Relaxed surfaces of Tb4P3S (I4/mmm)

Miller indices refer to the conventional cell with roughly a = 5.7 Å, c = 11.3 Å. A slab's termination, or an adsorbate's site, needn't be the most stable one. Unless it was free, the lattice is the bulk crystal's, which may come from another functional.

A (001) slab (9 P, 3 S and 12 Tb atoms), relaxed in r2SCAN+rVV10 with the first 8 atoms held:
24
Lattice="5.638 0 0 0 5.638 0 0 0 29.5068" pbc="T T F"
S 0 0 13.328
Tb 2.819 0 13.328
Tb 0 2.819 13.328
P 2.819 2.819 13.328
P 2.819 0 16.147
P 0 2.819 16.147
Tb 2.819 2.819 16.116
Tb 0 0 16.179
P 0 0 7.572
S 2.819 2.819 7.657
Tb 2.819 0 7.827
Tb 0 2.819 7.827
Tb 0 0 10.493
P 2.819 0 10.509
P 0 2.819 10.509
Tb 2.819 2.819 10.557
P 0 0 18.968
Tb 2.819 0 18.957
Tb 0 2.819 18.957
S 2.819 2.819 18.975
Tb 0 0 21.691
Tb 2.819 2.819 21.707
P 2.819 0 21.817
P 0 2.819 21.817
